Relaxed point defects in YRuO3 (Pnma)

Each is one defect in a periodic cell, named by the atoms that it adds and removes. Nearby atoms may have rearranged, and its site needn't be the most stable one. Unless it was free, the lattice is the bulk crystal's, which may come from another functional.

One interstitial He atom (HeO36Ru12Y12), relaxed in r2SCAN with the lattice free:
61
Lattice="5.9086 -0.0007 -5.1757 -0.0028 -7.5082 -5.1795 -5.9146 7.5069 -5.1802" pbc="T T T"
Ru -0.009 -0.006 -15.506
O -1.1 0.457 -13.837
Y 0.474 1.918 -13.093
Ru -2.924 0.002 -12.927
O 1.12 -0.427 -12.003
O -1.841 -0.433 -11.257
O -0.368 1.881 -11.017
Y 2.471 -1.873 -10.52
Ru -0.002 -3.756 -10.338
Ru -0.005 0.007 -10.342
Ru -0.004 3.752 -10.331
Y 3.42 -5.659 -10.174
Y -2.489 1.896 -10.177
O 0.356 -1.873 -9.669
O 0.372 5.626 -9.659
O 1.83 -4.228 -9.417
O 1.842 0.441 -9.428
O -4.084 0.468 -9.42
O 1.836 3.307 -9.422
O -4.058 3.373 -9.44
O -1.116 -4.206 -8.68
O 4.785 -4.18 -8.685
O -1.122 0.443 -8.684
O -1.099 3.303 -8.662
O -2.48 5.633 -8.463
O -2.609 -1.876 -8.435
O 3.276 -1.886 -8.436
Y 0.47 -5.666 -7.922
Y 0.478 1.864 -7.922
Ru 2.936 -3.767 -7.762
Ru -2.962 0.011 -7.768
Ru 2.94 -0.002 -7.761
Ru 2.952 3.745 -7.759
Ru -2.92 3.754 -7.753
Y -0.486 -1.883 -7.6
Y -0.439 5.635 -7.574
O 2.592 -5.638 -7.079
O -3.31 1.885 -7.087
O 2.601 1.87 -7.079
O 1.086 -3.335 -6.865
O 1.086 -0.426 -6.867
O -4.82 4.155 -6.815
O 1.126 4.192 -6.82
O -1.867 -3.336 -6.098
O 4.06 -3.306 -6.095
O 4.06 -0.461 -6.092
O -1.863 -0.419 -6.103
O -1.836 4.191 -6.08
O -0.362 -5.655 -5.84
O -0.348 1.894 -5.839
Y 2.454 -1.884 -5.336
Y -3.433 5.63 -5.335
Ru -0.035 -3.769 -5.207
Ru -0.03 0.007 -5.205
Y -2.481 1.881 -5.003
O 0.203 -1.881 -4.644
O 1.854 0.38 -4.256
O -1.121 0.42 -3.509
He 1.46 -1.875 -3.073
Y -0.539 -1.881 -2.413
O 1.095 -0.41 -1.629

One interstitial Ni atom (NiO48Ru16Y16, net moment 2 μB), relaxed in r2SCAN with the lattice free:
81
Lattice="0.0055 0.0013 10.3647 5.9304 7.5129 -5.178 -11.8512 -0.0008 20.7227" pbc="T T T"
O 4.133 7.082 -0.948
Y 2.525 5.641 -0.358
Ru 0.011 0.015 0.017
O 1.882 3.225 0.868
O 3.497 5.635 1.673
Ni 1.747 5.6 2.348
Y 0.51 1.904 2.407
O 1.123 7.119 3.425
O 1.089 4.135 3.458
O 4.125 7.078 4.281
O -0.346 1.893 4.49
Y 2.561 5.653 5.126
Ru 0.017 0.02 5.187
Ru 0.003 3.776 5.182
Ru 0.01 7.482 5.17
O 0.389 5.608 5.855
O 1.867 3.343 6.093
O -1.088 0.514 6.844
O -1.091 3.352 6.863
O 3.376 5.631 7.144
Y 0.494 1.931 7.613
Ru -2.872 0.06 7.721
Ru -2.945 3.753 7.792
Y -0.478 5.654 7.925
O -3.28 1.882 8.462
O 1.128 4.195 8.693
O 1.132 7.085 8.688
O -1.83 4.205 9.469
O -1.836 7.076 9.489
O -0.345 1.898 9.692
Y -3.446 5.637 10.178
Ru 0.028 3.752 10.389
Y -2.467 1.87 10.538
O 0.418 5.637 11.14
O -4.053 0.385 11.251
O -4.095 3.274 11.296
O -1.091 0.462 12.04
O -1.124 3.325 12.039
O -2.717 5.631 12.283
Y -5.442 1.802 12.781
Ru -2.93 0.021 12.948
Ru -3.006 3.734 12.951
Y -0.75 5.664 13.219
O -3.313 1.873 13.623
O -4.814 4.191 13.9
O -4.824 7.085 13.89
O -1.88 4.203 14.644
O -1.89 7.091 14.658
O -6.268 1.856 14.871
Y -3.475 5.637 15.449
Ru -5.902 0 15.57
Ru -5.91 3.734 15.566
Y -2.463 1.919 15.695
O -5.592 5.631 16.228
O -4.04 0.492 16.395
O -4.045 3.35 16.482
O -7.048 0.418 17.231
O -7.015 3.285 17.227
O -2.604 5.632 17.5
Y -5.413 1.837 17.972
Ru -8.941 0.02 18.134
Ru -8.858 3.734 18.136
Ru -2.947 7.509 18.172
Y -6.362 5.633 18.327
O -9.243 1.885 18.814
O -4.78 4.2 19.079
O -4.796 7.087 19.074
O -7.721 4.194 19.772
O -6.26 1.886 20.035
Ru -5.911 3.74 20.73
Y -8.372 1.802 20.884
O -5.558 5.638 21.419
O -9.978 0.387 21.661
O -7.023 0.388 22.448
O -7.007 3.254 22.4
Ru -8.792 3.688 23.278
Y -6.384 5.627 23.526
O -9.216 1.872 24.017
O -7.733 4.193 25.017
Y -8.386 1.883 26.086
O -10.015 0.473 26.834

One interstitial F atom (FO48Ru16Y16, net moment 1 μB), relaxed in r2SCAN with the lattice free:
81
Lattice="-0.0108 0.0002 10.4013 -5.8813 7.5212 -5.1957 -11.7627 -0.0089 -20.7931" pbc="T T T"
O -16.526 7.089 -22.492
Y -15.086 5.637 -21.019
Ru -17.604 7.493 -20.795
O -12.874 3.288 -19.16
O -14.321 5.631 -18.899
Y -11.295 1.853 -18.364
Ru -14.711 3.758 -18.228
Ru -14.704 7.505 -18.229
O -16.557 7.06 -17.294
O -13.608 4.193 -16.553
O -13.611 7.076 -16.549
O -12.118 1.847 -16.272
Y -15.189 5.629 -15.799
Ru -11.792 3.731 -15.601
Ru -17.644 7.509 -15.602
O -11.422 5.633 -14.975
O -9.906 0.452 -14.697
O -9.961 3.302 -14.695
O -12.875 3.315 -13.939
O -14.341 5.635 -13.708
Y -11.298 1.858 -13.178
Ru -14.692 3.761 -13.03
Ru -14.691 7.503 -13.035
Y -12.211 5.636 -12.869
O -9.172 1.864 -12.358
O -10.645 4.188 -12.089
O -10.642 7.082 -12.09
O -13.562 4.187 -11.369
O -13.558 7.081 -11.373
O -12.098 1.867 -11.085
Y -9.306 5.635 -10.619
Ru -5.908 0.014 -10.406
Ru -11.755 3.742 -10.412
Y -8.356 1.899 -10.278
O -11.425 5.632 -9.744
O -9.92 0.434 -9.498
O -9.912 3.332 -9.457
O -6.987 0.429 -8.739
O -7.032 3.296 -8.697
Y -5.413 1.89 -7.982
O -8.96 5.613 -7.871
Ru -8.869 3.736 -7.727
Y -12.234 5.631 -7.653
O -9.121 1.854 -7.169
O -10.751 4.07 -6.877
O -10.745 7.173 -6.874
O -7.758 4.124 -6.037
O -7.747 7.143 -6.05
O -6.209 1.879 -5.887
Y -9.301 5.644 -5.363
Ru -5.869 0.003 -5.215
Ru -5.871 3.758 -5.21
Y -8.336 1.9 -5.037
O -5.528 5.638 -4.53
O -4.032 0.405 -4.258
O -4.026 3.315 -4.302
O -6.995 0.452 -3.56
O -6.972 3.31 -3.546
O -8.469 5.637 -3.301
Y -5.411 1.888 -2.762
Ru -8.827 3.738 -2.651
Ru -2.986 0.014 -2.533
Y -6.357 5.638 -2.434
O -3.236 1.907 -1.977
O -4.763 4.183 -1.689
O -7.726 4.143 -1.025
O -7.726 7.134 -1.023
O -6.239 1.9 -0.671
Ru -5.849 3.78 0.001
Y -2.454 1.854 0.151
O -5.307 5.639 0.67
F -7.547 5.641 0.85
O -4.082 0.443 0.896
O -4.037 3.293 0.907
O -1.094 0.443 1.646
Ru -2.944 0.015 2.546
Y -6.406 5.655 2.688
O -3.3 1.888 3.244
O -4.805 4.213 3.496
Y -2.479 1.836 5.328
O -1.127 0.448 6.892

One interstitial C atom (CO48Ru16Y16), relaxed in r2SCAN with the lattice free:
81
Lattice="-0.0395 0.0711 -10.4209 5.8432 -7.4844 -5.1361 -11.8494 0.1078 -20.887" pbc="T T T"
O -6.367 -5.469 -31.972
O -4.212 -6.924 -30.201
O -7.088 -3.997 -29.632
Y -5.537 -5.428 -28.816
Ru -8.928 -3.565 -28.701
O -10.715 -0.499 -27.737
O -7.831 -3.181 -27.019
O -6.33 -5.47 -26.723
Y -9.375 -1.775 -26.188
Ru -5.982 -3.566 -26.102
Ru -6.013 -7.356 -26.026
Y -2.6 -5.501 -25.866
O -4.08 -3.914 -25.291
O -4.219 -6.873 -25.071
O -7.108 -4.024 -24.427
O -1.191 -6.956 -24.308
O -8.557 -1.746 -24.097
Y -5.564 -5.396 -23.69
Ru -8.927 -3.624 -23.455
Ru -8.907 0.118 -23.424
Y -6.409 -1.735 -23.285
C -3.055 -5.381 -23.033
O -4.83 -3.242 -22.583
O -10.733 -0.334 -22.53
O -3.782 -5.9 -22.109
O -7.788 -3.197 -21.8
O -7.795 -0.308 -21.765
O -0.485 -5.5 -21.445
Y -9.383 -1.769 -21.034
Ru -5.945 -3.652 -20.876
Ru -0.07 -7.382 -20.775
Y -2.475 -5.59 -20.299
O -5.584 -1.766 -20.21
O 1.777 -6.922 -19.864
O -4.112 -4.081 -19.9
O -1.157 -4.05 -19.12
O -1.14 -6.996 -19.034
O -8.527 -1.724 -18.99
Y 0.445 -5.493 -18.343
Ru 2.888 -7.353 -18.192
Ru -3.017 -3.614 -18.217
Ru -8.926 0.09 -18.18
Y -6.434 -1.729 -18.105
O -3.369 -5.516 -17.538
O -4.875 -3.197 -17.352
O -4.836 -0.316 -17.319
O -1.862 -3.18 -16.585
O -7.759 -0.419 -16.512
O -0.418 -5.559 -16.266
Y -3.453 -1.777 -15.785
Ru -0.037 -3.659 -15.649
Y 3.34 -5.532 -15.446
O -5.592 -1.77 -14.969
O 1.782 -4.081 -14.675
O 1.762 -6.964 -14.633
O -1.06 -4.054 -13.982
O 4.701 -6.932 -13.898
O -2.644 -1.725 -13.714
Y 0.401 -5.555 -13.122
Ru -2.906 -3.728 -13.123
Ru 2.883 -7.425 -12.971
Y -0.513 -1.767 -12.869
O 2.531 -5.543 -12.311
O 1.044 -3.251 -12.077
O -4.772 -0.379 -12.1
O -1.788 -3.112 -11.434
O -1.895 -0.285 -11.363
Y -3.412 -1.821 -10.621
Ru -0.036 -3.681 -10.413
Ru -5.904 0.051 -10.444
Y 3.38 -5.556 -10.235
O 0.305 -1.794 -9.746
O 1.809 -4.109 -9.48
O 4.745 -6.98 -8.715
O -2.627 -1.82 -8.516
Y -0.501 -1.875 -7.658
O 2.583 -5.539 -7.114
O 1.068 -3.35 -6.916
O -1.843 -0.396 -6.178
Ru -0.011 0.02 -5.233
O 0.329 -1.854 -4.541

One interstitial B atom (BO48Ru16Y16, net moment 1 μB), relaxed in r2SCAN with the lattice free:
81
Lattice="0.037 0.0698 -10.3911 5.9208 -7.4278 -5.164 -11.7763 0.1054 -20.7438" pbc="T T T"
O -6.496 -5.283 -32.245
Ru -5.097 -6.255 -31.435
O -3.71 -6.931 -30.219
O -7.004 -4.14 -29.438
O -8.419 -1.73 -29.237
Y -5.386 -5.469 -28.598
Ru -2.797 -7.285 -28.476
O -10.526 -0.302 -27.61
O -7.713 -3.108 -26.86
O -6.269 -5.469 -26.589
Y -9.323 -1.68 -26.082
Ru -5.882 -3.563 -25.981
Y -2.354 -5.447 -25.779
O -3.974 -3.987 -25.098
O -3.984 -6.892 -25.042
O -7.016 -4.007 -24.33
O -1.008 -6.896 -24.241
O -8.424 -1.72 -24.017
Y -5.342 -5.369 -23.759
Ru -8.811 -3.577 -23.311
Y -6.297 -1.736 -23.184
O -3.213 -5.468 -22.706
O -4.741 -3.208 -22.501
O -10.649 -0.292 -22.452
O -7.656 -3.076 -21.666
O -7.687 -0.249 -21.619
O -0.207 -5.474 -21.436
Y -9.279 -1.709 -20.913
Ru -5.879 -3.748 -20.799
Ru -5.822 0.09 -20.736
Y -2.275 -5.419 -20.607
O -5.518 -1.831 -20.083
O -3.971 -4.066 -19.872
O 1.91 -6.936 -19.797
O -1.016 -4.046 -19.072
O -1.015 -6.915 -19.032
O -2.526 -1.794 -18.831
Y 0.553 -5.487 -18.267
Ru -2.899 -3.655 -18.172
Ru -8.785 0.085 -18.196
Y -6.34 -1.786 -18.022
O -3.266 -5.5 -17.457
O 2.66 -5.492 -17.445
O -4.787 -3.267 -17.276
O -4.719 -0.379 -17.222
O -1.82 -3.245 -16.489
O -7.695 -0.358 -16.523
O -0.245 -5.502 -16.165
Y -3.423 -1.846 -15.744
Ru 0.025 -3.588 -15.568
Ru -5.84 0.068 -15.575
Y 3.438 -5.515 -15.348
O -5.533 -1.795 -14.895
O 1.902 -6.962 -14.588
O 1.878 -3.998 -14.633
O 4.856 -6.968 -13.866
O -1.035 -4.045 -13.872
O -2.585 -1.818 -13.645
Y 0.555 -5.525 -13.139
Ru -2.908 -3.676 -12.985
Ru -2.932 0.032 -12.953
Y -0.455 -1.827 -12.741
O 2.623 -5.467 -12.266
O 1.182 -3.191 -12.012
O -4.763 -0.379 -12.026
O -1.803 -3.263 -11.287
O -1.823 -0.419 -11.288
Y -3.43 -1.862 -10.5
Ru 0.075 -3.666 -10.354
Ru 0.028 0.043 -10.396
Y 3.437 -5.552 -10.195
O 0.419 -1.8 -9.682
O 1.88 -4.13 -9.428
O 4.794 -7.174 -8.751
Ru 2.97 -3.686 -7.758
Ru -2.911 0.031 -7.72
Y -0.452 -1.783 -7.615
O 1.114 -3.229 -6.837
O -1.692 -0.518 -5.852
B -0.681 -0.411 -4.822
O 0.114 -1.626 -4.566
